Relaxed structures from a DFT study of randomly placed Mo atoms on Al sites in Al5Mo (R-3c); 6.2 per 100 lattice sites, or 8% of the Al sites

They can include metastable forms, forms that only their symmetry keeps from distorting, and reference structures, such as a clean host or a free molecule. Many lattices were held, and may come from another functional. Learned potentials proposed many of the starting structures, and made any amorphous part.

A periodic cell (148 Al and 44 Mo atoms), relaxed in PBEsol with the lattice free:
192
Lattice="-9.7242 5.6193 8.7589 -9.7465 -5.5554 -8.8248 0.0667 -11.3203 8.8857" pbc="T T T"
Al -11.341 -5.537 -6.66
Al -9.706 -8.361 -4.473
Al -12.108 -4.108 -4.47
Al -7.261 -4.113 -4.543
Mo -14.579 -2.76 -4.467
Mo -12.099 -6.91 -4.41
Al -9.653 -5.536 -4.437
Mo -4.851 -2.751 -4.255
Mo -8.173 -2.84 -2.355
Al -7.99 -5.54 -2.337
Mo -10.436 -4.277 -2.279
Al -15.291 -1.358 -2.268
Al -10.462 -9.758 -2.199
Al -7.979 -8.277 -2.203
Al -10.461 -6.997 -2.2
Al -12.818 -5.562 -2.228
Al -5.743 -4.18 -2.203
Al -15.376 -4.14 -2.248
Al -12.866 -2.844 -2.236
Al -10.455 -1.44 -2.249
Al -5.719 -1.426 -2.156
Al -3.281 -2.848 -2.132
Mo -14.476 -5.623 -0.19
Al -9.734 -14.043 -0.101
Al -12.137 -9.799 -0.077
Al -9.694 -5.633 -0.055
Al -9.683 -2.901 -0.054
Al -7.31 -1.492 -0.052
Al -17.02 -1.33 -0.146
Al -7.296 -9.87 -0.006
Mo -9.677 -8.425 0.04
Mo -14.56 -8.314 0.043
Al -7.24 -6.985 0.014
Al -4.795 -5.582 0.007
Mo -7.219 -4.266 0.029
Al -14.594 -2.765 0.021
Al -12.169 -1.421 -0.031
Al -2.435 -1.401 -0.049
Mo -4.872 -0.018 0.005
Al -9.714 -11.202 0.068
Mo -4.821 -8.432 0.079
Al -12.084 -7.036 0.075
Mo -12.234 -4.253 0.086
Mo -2.38 -4.218 0.069
Al -4.86 -2.831 0.093
Mo -9.746 -0.096 0.068
Al -8.909 -15.438 2.123
Mo -6.618 -14.011 2.091
Al -8.856 -12.633 2.144
Mo -6.485 -8.447 2.076
Al -15.962 -5.414 2.125
Al -18.648 -1.303 2.093
Al -16.222 0.075 2.129
Al -11.332 -13.982 2.201
Al -11.366 -11.28 2.211
Al -13.726 -9.698 2.193
Al -16.137 -8.388 2.217
Al -11.293 -8.444 2.223
Al -8.901 -7.038 2.227
Al -13.727 -6.739 2.189
Al -1.564 -5.594 2.248
Al -8.813 -4.269 2.238
Al -18.557 -4.197 2.163
Mo -13.596 -3.873 2.231
Al -1.638 -2.807 2.224
Al -16.219 -2.749 2.172
Al -11.254 -2.739 2.223
Al -8.877 -1.369 2.187
Al -4.026 -1.41 2.227
Al -13.829 -1.245 2.213
Al -6.473 -0.062 2.174
Al -11.368 0.013 2.238
Al -8.987 1.397 2.197
Al -4.101 1.39 2.16
Al -13.662 -12.653 2.253
Al -6.504 -11.18 2.295
Al -8.868 -9.775 2.274
Al -4.07 -9.848 2.291
Al -4.104 -7.081 2.261
Al -6.451 -5.652 2.256
Al -11.286 -5.503 2.271
Al -4.019 -4.293 2.269
Al -6.524 -2.873 2.295
Mo -9.662 -14 4.227
Mo -17.1 -1.373 4.213
Mo -12.147 -9.873 4.33
Al -16.976 -6.955 4.276
Mo -4.863 -2.859 4.347
Al -7.28 1.421 4.313
Al -7.236 -12.665 4.42
Al -9.675 -11.285 4.373
Al -14.505 -11.244 4.356
Al -4.946 -8.545 4.443
Al -7.292 -7.093 4.367
Al -2.419 -7.101 4.368
Al -12.156 -7.027 4.356
Mo -0.007 -5.644 4.426
Al -17.044 -4.19 4.414
Al -14.696 -2.797 4.402
Al -9.651 -2.816 4.355
Mo -12.218 -1.425 4.418
Mo -7.355 -1.291 4.388
Al -4.851 -0.033 4.413
Al -12.24 1.408 4.378
Mo -9.747 2.8 4.378
Al -4.855 -11.302 4.47
Mo -2.399 -9.914 4.472
Al -14.512 -8.399 4.486
Al -9.742 -8.412 4.503
Mo -4.794 -5.774 4.47
Mo -14.609 -5.634 4.504
Mo -9.7 -5.612 4.453
Al -2.441 -4.259 4.511
Al -12.178 -4.214 4.456
Mo -7.232 -4.25 4.514
Al -14.686 0.034 4.452
Al -9.761 0 4.462
Mo -12.04 -12.63 4.573
Mo -7.396 -9.873 4.613
Mo -10.432 -9.953 6.512
Al -17.749 -8.438 6.538
Al -17.808 -5.609 6.54
Al -5.665 -1.479 6.525
Al -10.517 4.21 6.548
Al -15.358 -9.882 6.593
Al -3.205 -8.487 6.614
Al -10.546 -7.083 6.628
Al -15.384 -7.011 6.592
Al -0.782 -7.026 6.618
Al -12.964 -5.695 6.62
Al -8.07 -5.695 6.639
Al -3.231 -5.72 6.641
Al -10.47 -4.258 6.639
Al -5.569 -4.212 6.592
Al -15.367 -4.147 6.587
Al -13.004 -2.79 6.642
Al -8.096 -2.796 6.589
Al -3.277 -2.766 6.571
Al -10.554 -1.466 6.611
Mo -15.283 -1.327 6.646
Al -8.041 -0.005 6.583
Al -10.572 1.421 6.6
Al -8.114 2.778 6.57
Al -8.149 -11.369 6.68
Al -3.242 -11.306 6.686
Al -12.799 -11.248 6.689
Al -5.705 -9.944 6.711
Al -12.779 -8.589 6.712
Al -8.102 -8.513 6.731
Al -5.691 -7.081 6.659
Al -12.944 -0.026 6.653
Mo -17.019 -7.039 8.703
Al -9.689 -0.016 8.737
Mo -14.52 -11.222 8.797
Al -17.016 -9.859 8.801
Al -9.774 -8.599 8.768
Al -4.809 -8.485 8.793
Al -14.532 -8.448 8.796
Mo -2.392 -7.062 8.785
Mo -12.161 -7.027 8.85
Al -14.573 -5.624 8.849
Al -12.146 -4.243 8.766
Al -7.233 -4.235 8.781
Mo -9.666 -2.859 8.822
Mo -7.279 1.419 8.759
Al -9.711 2.792 8.839
Al -2.395 -9.899 8.912
Mo -7.255 -7.091 8.856
Al -9.698 -5.699 8.893
Al -4.817 -5.662 8.899
Al -12.109 -1.428 8.904
Al -7.216 -1.385 8.858
Mo -12.153 -9.988 8.998
Al -7.268 -9.955 8.96
Al -11.362 -8.471 11.042
Al -6.381 -8.453 11.039
Al -8.865 -7.166 11.028
Al -11.411 -5.702 11.035
Al -6.463 -5.68 11.029
Al -8.836 -4.248 11.016
Al -11.298 -2.911 11.009
Al -8.908 -1.429 11.001
Al -13.911 -9.766 11.101
Al -13.913 -7.105 11.079
Al -9.686 -5.702 13.143
Mo -7.22 -4.286 13.207
Al -12.143 -7.114 13.303
Al -7.218 -7.098 13.304
Al -9.682 -2.861 13.267
Al -8.066 -5.662 15.406
Al -10.534 -4.337 15.387
Mo -9.683 -5.709 17.581

A periodic cell (148 Al and 44 Mo atoms), relaxed in PBEsol with the lattice free:
192
Lattice="7.3184 -7.0148 8.7954 12.1924 -1.4663 -8.842 7.2795 9.8571 8.8577" pbc="T T T"
Al 12.819 -0.071 -6.688
Mo 10.258 -1.434 -6.579
Al 14.566 -0.06 -4.525
Mo 14.617 -2.84 -4.434
Al 12.098 -1.476 -4.4
Al 9.68 -0.052 -4.429
Mo 12.166 1.37 -4.432
Al 14.631 2.782 -4.35
Al 16.302 -5.702 -2.231
Al 13.804 -4.226 -2.23
Al 11.354 -2.934 -2.17
Al 16.233 -2.894 -2.237
Al 8.977 -1.5 -2.168
Al 13.829 -1.434 -2.243
Al 11.32 -0.019 -2.221
Al 16.206 0.039 -2.228
Al 6.495 0.054 -2.151
Al 13.765 1.356 -2.215
Al 11.367 2.783 -2.206
Al 16.303 2.843 -2.233
Al 13.752 4.236 -2.199
Al 8.867 1.308 -2.124
Al 14.671 -5.658 -0.088
Al 12.187 -1.453 -0.081
Al 17.051 -1.417 -0.09
Al 9.725 2.807 -0.063
Al 14.631 2.798 -0.079
Al 17.172 -7.017 0.009
Mo 12.21 -4.318 0.009
Mo 17.054 -4.2 -0.035
Al 14.62 -2.841 -0.001
Al 7.32 -1.41 -0.04
Mo 4.897 0.048 0.041
Mo 9.784 -0.047 0.015
Mo 14.627 -0.028 -0.03
Al 12.18 1.382 0.047
Mo 12.148 4.184 -0.001
Mo 17.045 4.209 0.04
Al 19.48 5.613 0.048
Al 17.091 7.053 0.017
Al 9.741 -2.888 0.082
Al 19.508 -2.816 0.071
Mo 7.311 1.417 0.14
Al 17.074 1.403 0.051
Al 14.623 5.602 0.054
Al 17.859 -5.659 2.141
Al 15.357 -7.127 2.203
Al 13.059 -5.711 2.188
Al 10.61 -4.26 2.188
Al 15.462 -4.29 2.171
Al 20.344 -4.302 2.176
Al 12.997 -2.881 2.182
Al 17.848 -2.853 2.172
Al 5.709 -1.365 2.242
Al 10.572 -1.408 2.21
Al 15.45 -1.431 2.184
Al 20.367 -1.399 2.197
Al 13.001 -0.064 2.155
Al 17.9 -0.062 2.186
Al 3.205 0 2.181
Al 8.142 -0.036 2.235
Al 10.5 1.381 2.21
Al 15.386 1.354 2.159
Al 20.27 1.415 2.169
Al 3.277 2.844 2.238
Al 8.114 2.843 2.224
Al 13.003 2.821 2.18
Al 17.856 2.859 2.211
Al 10.555 4.176 2.229
Al 15.426 4.196 2.239
Al 20.269 4.207 2.204
Al 12.918 5.594 2.207
Mo 15.212 7.004 2.245
Al 20.111 7.113 2.192
Al 8.105 -2.83 2.255
Al 5.656 1.451 2.252
Al 17.71 5.716 2.256
Mo 9.822 -5.746 4.246
Mo 14.623 -2.884 4.317
Al 4.89 -2.825 4.341
Al 19.492 -2.836 4.327
Mo 12.175 -1.468 4.341
Al 12.153 1.329 4.31
Al 17.049 1.378 4.325
Al 21.912 1.38 4.327
Mo 14.607 2.678 4.3
Mo 9.818 5.633 4.298
Al 12.253 -7.07 4.377
Mo 14.64 -5.62 4.397
Al 7.354 -4.296 4.435
Al 9.772 -2.929 4.407
Mo 7.324 -1.445 4.447
Mo 17.089 -1.433 4.37
Mo 21.93 -1.422 4.401
Al 14.599 -0.084 4.442
Al 19.496 -0.023 4.428
Al 7.311 1.38 4.417
Mo 9.704 2.766 4.4
Mo 19.496 2.767 4.394
Al 19.465 5.586 4.38
Al 12.232 -4.263 4.48
Al 17.041 -4.273 4.464
Al 9.736 -0.074 4.494
Al 4.864 0.026 4.481
Mo 4.884 2.84 4.455
Al 12.163 4.119 4.453
Al 17.058 4.177 4.493
Al 21.916 4.204 4.473
Al 7.307 4.279 4.473
Al 14.654 5.497 4.45
Mo 12.191 6.912 4.548
Al 14.614 8.349 4.524
Mo 17.04 6.942 4.609
Al 6.519 -5.623 6.523
Al 16.169 -2.77 6.534
Al 16.228 -0.002 6.544
Al 13.771 1.418 6.546
Al 11.274 -5.599 6.586
Mo 8.852 -4.272 6.604
Al 13.876 -4.254 6.619
Al 11.287 -2.853 6.619
Al 6.498 -2.784 6.637
Al 13.74 -1.525 6.579
Al 23.561 -1.452 6.6
Al 18.641 -1.429 6.598
Al 11.433 -0.104 6.62
Al 6.547 -0.014 6.64
Al 21.161 -0.011 6.62
Al 8.934 1.446 6.627
Al 18.665 1.405 6.605
Al 23.588 1.394 6.581
Al 11.354 2.732 6.57
Al 6.502 2.778 6.648
Al 16.114 2.78 6.597
Al 21.103 2.771 6.586
Mo 13.654 4.102 6.578
Al 18.662 4.17 6.623
Al 8.981 4.283 6.58
Al 6.406 5.702 6.615
Al 8.956 6.953 6.588
Al 8.907 -1.535 6.662
Al 16.085 5.523 6.709
Al 11.312 5.59 6.662
Al 13.758 6.867 6.731
Al 11.426 8.448 6.691
Mo 7.409 -6.928 8.644
Al 7.348 -4.11 8.736
Al 14.592 0.005 8.736
Mo 17.01 1.314 8.672
Mo 22.03 1.464 8.711
Al 7.3 4.285 8.742
Al 9.764 -5.519 8.787
Al 12.249 -4.178 8.774
Mo 14.664 -2.79 8.83
Al 17.07 -1.392 8.816
Al 9.774 0.037 8.768
Mo 19.54 -0.014 8.81
Mo 7.331 1.433 8.847
Mo 12.172 1.442 8.764
Al 14.582 2.873 8.775
Al 17.05 4.126 8.811
Al 12.18 4.303 8.765
Al 9.681 8.493 8.758
Mo 9.846 -2.687 8.944
Mo 12.174 -1.424 8.851
Al 19.542 2.707 8.863
Al 9.748 2.894 8.858
Mo 9.704 5.68 8.897
Mo 14.604 5.708 8.974
Al 12.122 7.061 8.958
Al 13.002 -2.754 11.032
Al 15.452 -1.333 11.025
Al 13.03 0.052 11.007
Al 17.929 0.121 10.987
Al 10.577 1.457 11.02
Al 15.563 1.473 10.969
Al 12.968 2.831 10.966
Mo 17.996 2.915 11.028
Al 15.482 4.237 10.992
Al 10.553 4.31 11.029
Al 10.582 -1.326 11.059
Mo 20.305 1.302 11.079
Al 12.996 5.599 11.073
Al 10.437 7.115 11.066
Al 14.588 2.807 13.104
Mo 12.174 -1.363 13.157
Mo 14.611 0.043 13.248
Al 17.106 1.375 13.217
Mo 12.131 4.213 13.216
Al 12.182 1.413 13.285
Al 16.238 2.878 15.347
Al 13.872 1.454 15.432

A periodic cell (148 Al and 44 Mo atoms), relaxed in PBEsol with the lattice free:
192
Lattice="-9.67 2.8509 -8.7735 2.5281 -9.8259 -8.8481 -12.2312 -7.0231 8.9689" pbc="T T T"
Al -8.807 -6.908 -15.465
Mo -7.055 -4.086 -13.405
Mo -4.699 -8.408 -13.299
Mo -9.546 -8.164 -13.268
Al -7.1 -6.912 -13.19
Al -11.948 -9.641 -13.104
Al -9.432 -5.452 -13.099
Al -3.057 -8.497 -11.053
Al -5.548 -7.043 -11.071
Al -5.66 -4.316 -11.116
Al -5.539 -9.776 -11.022
Al -8.08 -8.459 -11.006
Mo -7.957 -5.758 -10.955
Al -7.987 -2.966 -11.02
Al -12.825 -11.142 -10.906
Al -12.829 -8.367 -10.933
Al -10.339 -7.081 -10.894
Mo -10.418 -9.921 -10.806
Al -10.319 -4.314 -10.835
Mo 0.019 -8.574 -8.95
Mo -4.855 -5.635 -8.87
Al -4.868 -2.862 -8.893
Al -9.645 -11.318 -8.758
Al -14.505 -11.154 -8.773
Al -4.749 -11.175 -8.788
Mo -7.239 -9.88 -8.817
Mo -2.378 -9.824 -8.753
Al -4.776 -8.408 -8.758
Al -7.28 -7.091 -8.838
Mo -12.066 -6.968 -8.772
Al -7.365 -4.269 -8.775
Mo -7.34 -1.418 -8.833
Al -9.797 -0.025 -8.798
Mo -12.073 -9.82 -8.732
Al -9.615 -8.489 -8.715
Al -14.498 -8.333 -8.659
Al -2.277 -7.095 -8.718
Mo -14.531 -5.525 -8.652
Al -9.788 -2.818 -8.737
Al -16.951 -12.601 -8.642
Al -12.102 -12.58 -8.636
Mo -9.828 -5.731 -8.516
Al -12.128 -4.185 -8.533
Mo -12.211 -1.403 -8.523
Mo -11.283 -8.309 -6.701
Al 0.852 -7.015 -6.713
Al -1.536 -11.051 -6.564
Al -8.855 -9.851 -6.553
Al -18.533 -9.813 -6.59
Al -6.408 -8.445 -6.592
Al -3.868 -6.968 -6.575
Al -6.407 -5.662 -6.575
Al -1.476 -5.587 -6.576
Al -4.011 -4.219 -6.598
Al -6.437 -2.819 -6.575
Al -3.983 -1.427 -6.639
Al -6.49 -0.026 -6.606
Al -8.893 1.458 -6.62
Al -16.136 -14.072 -6.535
Al -18.618 -12.599 -6.52
Al -13.772 -12.583 -6.54
Al -8.923 -12.638 -6.499
Al -6.376 -11.189 -6.543
Al -16.129 -11.123 -6.522
Al -11.289 -11.066 -6.455
Al -13.626 -9.737 -6.494
Al -3.861 -9.7 -6.533
Al -16.172 -8.34 -6.535
Al -8.834 -7.021 -6.471
Al -13.641 -6.942 -6.506
Al -16.161 -5.59 -6.474
Al -8.9 -4.237 -6.468
Al -8.881 -1.427 -6.549
Al -11.39 0.092 -6.504
Al -13.808 -4.11 -6.412
Al -11.29 -2.713 -6.408
Al -13.766 -1.346 -6.399
Mo -1.482 -8.274 -6.292
Al -11.308 -5.626 -6.348
Al -16.916 -12.609 -4.389
Al -12.066 -12.629 -4.39
Al -7.221 -12.583 -4.377
Al -19.377 -8.428 -4.393
Al -14.583 -8.36 -4.364
Al -9.789 -8.416 -4.428
Al -4.805 -8.339 -4.371
Mo -7.187 -7.053 -4.424
Mo 0.107 -5.59 -4.381
Al -2.322 -4.111 -4.369
Mo -4.748 -2.745 -4.366
Al -2.3 -1.323 -4.414
Al -9.655 0.06 -4.438
Al -4.748 0.054 -4.41
Al -9.598 -14.066 -4.345
Al -14.505 -14.016 -4.252
Mo -14.496 -11.16 -4.346
Mo -9.656 -11.233 -4.307
Mo -4.801 -11.142 -4.314
Al -7.27 -9.776 -4.287
Al -2.354 -9.697 -4.283
Mo -17.009 -6.988 -4.271
Al -4.738 -5.571 -4.274
Al -7.195 -4.287 -4.291
Al -17.016 -4.157 -4.316
Al -12.127 -4.158 -4.299
Mo -9.631 -2.824 -4.277
Al -7.19 -1.404 -4.291
Al -16.96 -9.782 -4.249
Mo -12.208 -9.799 -4.205
Mo -12.192 -6.968 -4.211
Mo -2.301 -6.85 -4.191
Al -9.618 -5.67 -4.174
Al -14.591 -5.571 -4.203
Mo -14.575 -2.727 -4.226
Al -12.106 -1.255 -4.201
Al -0.758 -1.567 -2.321
Al -10.54 -15.563 -2.214
Al -10.509 -12.615 -2.156
Al -8.144 -8.212 -2.194
Mo -0.652 -4.422 -2.234
Al -10.495 -1.39 -2.154
Mo -3.173 -0.079 -2.217
Al -12.886 -14.177 -2.138
Al -8.031 -14.018 -2.14
Al -15.359 -12.681 -2.082
Al -5.627 -12.541 -2.129
Al -12.953 -11.303 -2.111
Al -8.102 -11.208 -2.143
Al -15.373 -9.881 -2.062
Al -10.477 -9.772 -2.144
Al -5.615 -9.706 -2.142
Al -17.883 -8.44 -2.063
Al -13.016 -8.405 -2.096
Al -3.198 -8.323 -2.085
Al -20.337 -7.129 -2.111
Al -15.451 -7.071 -2.09
Al -10.551 -6.992 -2.09
Al -5.788 -6.892 -2.109
Al -17.798 -5.583 -2.064
Al -12.938 -5.6 -2.082
Al -10.546 -4.159 -2.067
Al -5.663 -4.155 -2.099
Al -15.417 -4.127 -2.054
Al -3.092 -2.882 -2.126
Al -8.075 -2.759 -2.092
Al -5.517 -1.402 -2.095
Al -3.11 -5.567 -2.005
Al -17.85 -2.799 -2.028
Al -13.01 -2.788 -2.047
Mo -8.168 -5.394 -1.939
Mo -0.029 -0.028 -0.059
Al -9.779 -14.086 -0.044
Mo -12.145 -12.653 0.012
Mo -7.279 -12.608 0.029
Al -12.159 -9.837 0.047
Al -7.301 -9.749 -0.027
Al -19.526 -5.636 0.05
Al -14.665 -5.622 0.011
Al -2.494 -1.463 -0.044
Al -9.719 -11.193 0.105
Mo -14.643 -8.454 0.087
Mo -9.716 -8.358 0.073
Al -12.212 -7.038 0.122
Al -9.803 -5.561 0.123
Al -4.874 -5.593 0.088
Mo -17.07 -4.189 0.136
Mo -12.231 -4.236 0.083
Al -14.597 -11.292 0.173
Al -17.089 -7.051 0.203
Al -7.33 -6.948 0.162
Mo -7.363 -4.13 0.209
Al -9.746 -2.765 0.188
Al -4.891 -2.803 0.206
Al -11.356 -11.305 2.234
Al -13.825 -7.007 2.228
Mo -11.573 -5.573 2.222
Al -13.774 -9.769 2.277
Al -8.937 -9.755 2.274
Al -11.322 -8.437 2.267
Al -16.24 -5.578 2.308
Al -13.823 -4.182 2.261
Al -9.081 -6.943 2.355
Al -6.558 -5.517 2.367
Al -9.073 -4.249 2.359
Al -6.541 -2.707 2.361
Mo -12.093 -9.888 4.345
Mo -14.513 -5.567 4.342
Al -12.098 -7.05 4.399
Al -9.747 -8.463 4.574
Mo -9.69 -5.616 4.632
Al -7.34 -4.151 4.595
Al -10.653 -7.025 6.708
